Relaxed surfaces of Ge (P2/m)

Miller indices refer to the conventional cell with roughly a = 8.0 Å, b = 4.0 Å, c = 33.2 Å, beta = 93.4°. A slab's termination, or an adsorbate's site, needn't be the most stable one. Unless it was free, the lattice is the bulk crystal's, which may come from another functional.

A (311) slab (Ge230), relaxed in r2SCAN+rVV10 with the first 88 atoms held:
230
Lattice="14.3168 0 0 2.1844 33.3577 0 0 0 24.8133" pbc="T T F"
Ge 1.132 5.678 10.386
Ge 7.162 19.981 10.358
Ge 8.249 7.099 10.49
Ge 14.311 21.394 10.508
Ge 15.902 31.427 10.484
Ge 3.864 2.675 10.556
Ge 9.912 17.09 10.568
Ge 11.022 4.299 10.745
Ge 2.756 18.516 10.738
Ge 12.67 14.217 10.792
Ge 4.402 28.595 10.801
Ge 13.716 1.314 10.86
Ge 11.561 29.8 10.942
Ge 1.102 11.325 11
Ge 5.509 15.619 10.952
Ge 7.141 25.626 10.984
Ge 3.864 8.47 11.231
Ge 8.27 12.74 11.18
Ge 9.914 22.758 11.232
Ge 14.34 27.033 11.21
Ge 9.189 32.971 11.334
Ge 13.931 32.977 11.288
Ge 6.595 5.558 11.411
Ge 11.022 9.833 11.39
Ge 12.665 19.851 11.442
Ge 2.755 24.121 11.39
Ge 13.795 6.965 11.637
Ge 5.517 21.266 11.621
Ge 9.375 2.791 11.68
Ge 15.426 16.972 11.669
Ge 2.217 3.996 11.821
Ge 8.266 18.374 11.83
Ge 7.219 31.277 11.761
Ge 3.863 14.075 11.883
Ge 9.913 28.292 11.876
Ge 5.033 1.164 12.138
Ge 6.625 11.197 12.113
Ge 11.023 15.501 12.053
Ge 12.687 25.492 12.132
Ge 2.755 29.916 12.066
Ge 5.487 26.913 12.235
Ge 9.375 8.282 12.32
Ge 13.773 12.61 12.263
Ge 15.425 22.588 12.322
Ge 2.217 9.747 12.491
Ge 8.267 24.053 12.493
Ge 12.154 5.422 12.578
Ge 3.868 19.725 12.55
Ge 0.569 2.42 12.747
Ge 4.955 6.843 12.682
Ge 11.016 21.138 12.7
Ge 12.608 31.171 12.676
Ge 6.618 16.835 12.76
Ge 7.728 4.043 12.937
Ge 13.779 18.26 12.93
Ge 9.376 13.961 12.984
Ge 15.425 28.339 12.993
Ge 10.422 1.058 13.052
Ge 2.215 15.364 13.144
Ge 8.267 29.544 13.133
Ge 12.125 11.069 13.192
Ge 3.846 25.37 13.176
Ge 0.57 8.214 13.423
Ge 4.976 12.484 13.372
Ge 6.62 22.503 13.424
Ge 11.046 26.778 13.402
Ge 5.895 32.716 13.525
Ge 10.637 32.722 13.48
Ge 3.301 5.302 13.603
Ge 7.727 9.577 13.581
Ge 9.371 19.596 13.633
Ge 13.778 23.866 13.582
Ge 10.501 6.71 13.829
Ge 2.222 21.011 13.813
Ge 6.081 2.536 13.872
Ge 12.132 16.716 13.861
Ge 13.239 3.741 14.012
Ge 4.971 18.119 14.021
Ge 3.925 31.022 13.953
Ge 14.885 13.82 14.075
Ge 6.619 28.036 14.068
Ge 7.729 15.245 14.245
Ge 1.739 0.909 14.33
Ge 3.331 10.942 14.305
Ge 9.392 25.237 14.323
Ge 13.778 29.66 14.258
Ge 2.193 26.658 14.427
Ge 10.479 12.355 14.455
Ge 13.261 0.593 6.834
Ge 13.852 6.768 6.844
Ge 5.476 7.743 6.902
Ge 5.174 21.09 6.899
Ge 9.526 3.943 7.278
Ge 10.972 15.132 7.286
Ge 3.578 9.362 7.547
Ge 13.709 12.226 7.53
Ge 9.355 23.731 7.523
Ge 11.517 27.689 7.527
Ge 5.44 26.563 7.602
Ge 6.463 12.646 7.67
Ge 11.167 22.005 7.687
Ge 8.079 18.071 7.83
Ge 15.418 24.002 7.786
Ge 11.278 1.964 7.859
Ge 2.363 4.051 7.909
Ge 1.282 8.542 7.902
Ge 7.096 22.777 7.867
Ge 14.957 18.021 7.995
Ge 14.236 32.14 7.985
Ge 4.232 5.795 8.117
Ge 2.342 16.196 8.114
Ge 2.589 29.501 8.058
Ge 10.023 19.838 8.155
Ge 3.026 21.969 8.207
Ge 12.739 16.942 8.267
Ge 9.51 29.21 8.256
Ge 2.935 1.748 8.409
Ge 14.323 4.778 8.367
Ge 5.874 19.079 8.37
Ge 12.001 7.075 8.455
Ge 1.231 14 8.508
Ge 7.137 28.514 8.473
Ge 7.966 10.799 8.55
Ge 7.657 3.28 8.721
Ge 4.432 11.472 8.711
Ge 8.934 15.858 8.669
Ge 10.344 25.755 8.704
Ge 0.709 0.578 8.772
Ge 11.706 13.184 8.781
Ge 6.969 8.548 8.896
Ge 13.266 22.989 8.936
Ge 3.419 27.292 8.948
Ge 14.69 29.888 8.898
Ge 3.708 31.527 9.011
Ge 9.944 5.761 9.108
Ge 14.294 10.284 9.101
Ge 5.934 24.571 9.135
Ge 10.236 -0.003 9.222
Ge 1.625 20.067 9.197
Ge 4.353 17.204 9.383
Ge 8.788 21.648 9.391
Ge 12.721 3.108 9.477
Ge 2.769 7.228 9.48
Ge 10.311 31.39 9.494
Ge 5.544 4.272 9.607
Ge 7.12 14.254 9.572
Ge 11.562 18.62 9.634
Ge 12.94 28.313 9.572
Ge 10.001 11.532 9.823
Ge 14.364 15.807 9.832
Ge 15.941 25.639 9.775
Ge 5.898 30.302 9.854
Ge 8.242 1.33 10.026
Ge 2.796 12.818 10.021
Ge 8.761 27.144 10.023
Ge 12.722 8.668 10.128
Ge 4.361 22.86 10.113
Ge 5.51 9.98 10.328
Ge 11.603 24.301 10.274
Ge 6.039 8.035 14.539
Ge 12.131 22.356 14.485
Ge 13.281 9.476 14.701
Ge 4.919 23.668 14.686
Ge 8.881 5.191 14.79
Ge 14.845 19.518 14.792
Ge 9.4 31.005 14.787
Ge 11.743 2.033 14.959
Ge 1.7 6.697 15.038
Ge 3.277 16.528 14.981
Ge 7.64 20.803 14.991
Ge 4.701 4.022 15.241
Ge 6.08 13.716 15.18
Ge 10.521 18.081 15.241
Ge 12.097 28.064 15.207
Ge 7.33 0.945 15.32
Ge 14.872 25.107 15.333
Ge 4.92 29.227 15.337
Ge 8.853 10.688 15.422
Ge 13.289 15.132 15.43
Ge 1.699 12.269 15.616
Ge 7.405 32.338 15.592
Ge 11.708 7.765 15.678
Ge 3.347 22.052 15.712
Ge 7.698 26.574 15.705
Ge 13.934 0.809 15.803
Ge 2.951 2.448 15.915
Ge 14.222 5.043 15.866
Ge 4.375 9.346 15.877
Ge 10.672 23.787 15.917
Ge 5.935 19.152 16.032
Ge 2.616 31.758 16.041
Ge 7.298 6.58 16.109
Ge 8.707 16.478 16.144
Ge 13.209 20.863 16.102
Ge 9.985 29.055 16.092
Ge 10.504 3.822 16.34
Ge 2.093 18.336 16.305
Ge 9.675 21.537 16.263
Ge 11.768 13.256 16.443
Ge 5.64 25.261 16.358
Ge 3.318 27.557 16.446
Ge 14.707 30.588 16.404
Ge 4.902 15.394 16.547
Ge 8.132 3.126 16.557
Ge 14.615 10.367 16.607
Ge 7.618 12.497 16.659
Ge 15.299 16.139 16.699
Ge 13.409 26.54 16.697
Ge 3.405 0.196 16.829
Ge 0.735 2.835 16.755
Ge 2.684 14.315 16.819
Ge 10.546 9.558 16.947
Ge 2.042 23.793 16.911
Ge 15.278 28.284 16.904
Ge 2.224 8.333 17.027
Ge 9.562 14.265 16.984
Ge 6.363 30.372 16.955
Ge 6.474 10.33 17.126
Ge 11.178 19.69 17.143
Ge 12.201 5.773 17.211
Ge 6.124 4.646 17.286
Ge 8.286 8.605 17.291
Ge 3.932 20.11 17.283
Ge 14.064 22.974 17.266
Ge 6.669 17.204 17.528
Ge 8.115 28.393 17.535
Ge 12.467 11.245 17.914
Ge 12.165 24.593 17.911
Ge 3.79 25.567 17.97
Ge 4.38 31.743 17.979

A (100) slab (Ge92), relaxed in r2SCAN+rVV10:
92
Lattice="3.9649 0 0 0 33.1932 0 0 0 29.4543" pbc="T T F"
Ge 1.982 30.417 6.972
Ge 0 22.563 7.126
Ge 1.982 18.956 7.286
Ge 1.982 13.174 7.611
Ge 0 29.213 7.785
Ge 0 5.504 7.932
Ge 1.982 23.819 7.86
Ge 0 17.767 8.146
Ge 1.982 1.277 8.44
Ge 0 11.995 8.442
Ge 1.982 6.758 8.644
Ge 0 27.224 9.187
Ge 1.982 31.568 9.2
Ge 1.982 25.807 9.27
Ge 1.982 20.115 9.529
Ge 0 21.611 9.47
Ge 0 15.944 9.748
Ge 0 33.152 9.686
Ge 1.982 14.493 9.761
Ge 0 10.142 10.001
Ge 1.982 8.724 10.075
Ge 0 4.433 10.229
Ge 1.982 2.978 10.297
Ge 0 28.727 11.169
Ge 1.982 30.142 11.194
Ge 0 23.082 11.438
Ge 1.982 24.52 11.39
Ge 1.982 18.861 11.64
Ge 0 17.422 11.724
Ge 1.982 13.177 11.841
Ge 0 11.735 11.921
Ge 0 0.147 12.22
Ge 0 5.929 12.193
Ge 1.982 7.374 12.159
Ge 1.982 1.798 12.435
Ge 1.982 31.781 12.989
Ge 1.982 26.021 13.338
Ge 0 27.44 13.269
Ge 0 21.784 13.521
Ge 1.982 20.356 13.582
Ge 1.982 14.644 13.812
Ge 0 16.074 13.772
Ge 1.982 8.958 14.046
Ge 0 10.388 13.988
Ge 0 4.654 14.303
Ge 1.982 3.226 14.405
Ge 1.982 30.446 15.049
Ge 0 29.018 15.151
Ge 1.982 24.714 15.408
Ge 0 23.284 15.467
Ge 1.982 19.028 15.642
Ge 0 17.598 15.683
Ge 0 11.888 15.933
Ge 1.982 13.316 15.872
Ge 1.982 7.651 16.116
Ge 0 6.232 16.186
Ge 1.982 1.891 16.465
Ge 1.982 31.874 17.019
Ge 0 0.332 17.234
Ge 1.982 26.297 17.295
Ge 0 27.743 17.261
Ge 0 21.937 17.534
Ge 1.982 20.495 17.614
Ge 0 16.25 17.73
Ge 1.982 14.81 17.814
Ge 0 10.589 18.016
Ge 1.982 9.152 18.064
Ge 1.982 3.53 18.261
Ge 0 4.945 18.285
Ge 0 29.239 19.226
Ge 1.982 30.694 19.158
Ge 1.982 24.948 19.38
Ge 0 23.53 19.454
Ge 0 17.728 19.706
Ge 1.982 19.179 19.693
Ge 0 0.52 19.768
Ge 1.982 13.557 19.925
Ge 0 12.061 19.985
Ge 1.982 7.864 20.184
Ge 1.982 2.104 20.254
Ge 0 6.448 20.267
Ge 1.982 26.914 20.81
Ge 0 21.677 21.013
Ge 1.982 32.395 21.014
Ge 0 15.904 21.309
Ge 0 28.168 21.523
Ge 1.982 9.853 21.595
Ge 0 4.459 21.67
Ge 1.982 20.498 21.843
Ge 1.982 14.716 22.168
Ge 0 11.108 22.328
Ge 1.982 3.255 22.482

A (102) slab (Ge92), relaxed in r2SCAN+rVV10 with the first 37 atoms held:
92
Lattice="3.9649 0 0 0 37.6733 0 0 0 27.8026" pbc="T T F"
Ge 0 20.835 11.24
Ge 0 16.138 11.531
Ge 1.982 24.259 11.664
Ge 1.982 19.585 11.919
Ge 1.982 36.213 11.867
Ge 0 27.712 12.012
Ge 0 34.5 12.132
Ge 0 23.015 12.338
Ge 0 1.983 12.394
Ge 1.982 31.07 12.508
Ge 1.982 5.491 12.726
Ge 1.982 26.465 12.699
Ge 1.982 0.7 13.089
Ge 0 8.933 13.164
Ge 0 29.848 13.17
Ge 0 4.233 13.393
Ge 1.982 33.34 13.419
Ge 1.982 12.396 13.546
Ge 1.982 7.674 13.845
Ge 0 15.84 13.958
Ge 0 11.142 14.221
Ge 1.982 19.295 14.348
Ge 1.982 14.586 14.636
Ge 0 22.739 14.763
Ge 0 18.041 15.026
Ge 1.982 26.208 15.139
Ge 1.982 21.486 15.438
Ge 1.982 0.542 15.564
Ge 0 29.649 15.591
Ge 0 4.033 15.814
Ge 0 24.948 15.82
Ge 1.982 33.182 15.895
Ge 1.982 7.416 16.284
Ge 1.982 28.391 16.258
Ge 1.982 2.812 16.476
Ge 0 10.866 16.646
Ge 0 31.899 16.589
Ge 0 11.427 6.608
Ge 0 8.371 7.152
Ge 1.982 10.132 7.687
Ge 1.982 22.46 7.73
Ge 1.982 15.181 7.803
Ge 0 13.769 7.898
Ge 0 18.974 8.102
Ge 1.982 17.592 8.381
Ge 1.982 33.996 8.351
Ge 1.982 29.53 8.493
Ge 0 21.351 8.798
Ge 1.982 3.618 9.059
Ge 0 26.015 9.109
Ge 1.982 24.56 9.185
Ge 0 0.064 9.342
Ge 1.982 36.35 9.347
Ge 0 7.17 9.458
Ge 0 28.422 9.571
Ge 0 2.45 9.942
Ge 0 33.207 9.961
Ge 1.982 10.442 10.105
Ge 1.982 31.496 10.089
Ge 1.982 5.85 10.188
Ge 0 13.926 10.445
Ge 0 9.218 10.796
Ge 1.982 17.388 10.876
Ge 1.982 12.648 11.114
Ge 0 37.125 16.784
Ge 0 6.19 17.015
Ge 1.982 14.268 17.003
Ge 1.982 35.367 17.121
Ge 1.982 9.614 17.33
Ge 0 17.522 17.563
Ge 0 13.044 17.68
Ge 1.982 21.311 17.951
Ge 0 19.899 18.106
Ge 0 24.473 18.267
Ge 1.982 16.277 18.39
Ge 0 26.855 18.818
Ge 1.982 28.282 18.784
Ge 1.982 2.463 18.906
Ge 0 0.735 18.987
Ge 0 31.493 19.029
Ge 1.982 23.407 19.367
Ge 0 5.608 19.453
Ge 0 33.891 19.578
Ge 1.982 35.284 19.641
Ge 1.982 9.522 19.845
Ge 0 8.055 19.895
Ge 0 13.243 20.108
Ge 1.982 30.434 20.115
Ge 1.982 4.456 20.509
Ge 1.982 37.651 20.604
Ge 1.982 14.98 20.688
Ge 1.982 11.86 21.139
